Orthorhombic MgTiPBr from first principles

MgTiPBr was built from MgVPBr (Pmm2; itself a randomly generated crystal) by replacing V by Ti.

VASP relaxed the cell in PBEsol, with PBE PAW potentials (Mg, P, Ti_sv, Br), a 500 eV cutoff, Gaussian smearing of 0.1 eV.

Computing times, on virtual CPUs of a shared server
Method | k-points | One run
PBEsol (VASP) | 10×9×7 | 3.9 min on 1 CPU
One run is the wall time to compute the 4-atom cell from scratch, at fixed geometry with those k-points, plus any analysis of its bands, orbitals and charges, which differs between methods.

A machine-learned potential finds that this structure, once disturbed, distorts and gains at least 75 meV per atom. The density of states is a broadened average over interpolated bands, and can be 20% or more from the value at the Fermi level itself. The formation energy's elemental references include the Br2 molecule and orthorhombic P. The Fermi velocity is from interpolated bands, which at times puts it 10 to 20% too low. Bulk MgTiPBr was computed with parallel spins. At its relaxed geometry under PBEsol, the lower of two antiparallel starts ends within 15 meV per magnetic atom, so the true order is left open.

The crystal is orthorhombic (Pmm2). Its primitive cell in JSON:
{"lattice_angstrom": [[3.9852, 0.0, 0.0], [0.0, 4.2746, 0.0], [0.0, 0.0, 5.88]], "species": ["Mg", "P", "Ti", "Br"], "fractional": [[0.0, 0.0, 0.4868], [0.0, 0.5, 0.6807], [0.5, 0.5, 0.8997], [0.5, 0.0, 0.1689]]}

Property | PBEsol
Formation energy (eV/atom) | −0.491
Spin moment per atom (μB) | 0.47
Volume per atom (Å³) | 25.04
Density of states at E_F (states/eV per atom) | 0.78
Mean Fermi velocity (10⁵ m/s) | 1.4

It has no band gap in PBEsol, and the states at the Fermi level are mainly Ti d. Local-orbital PBE in the program CP2K has no result, as it failed a test of convergence. The machine-learned potential MACE-MPA-0 has no result, as it relaxes the crystal to another structure.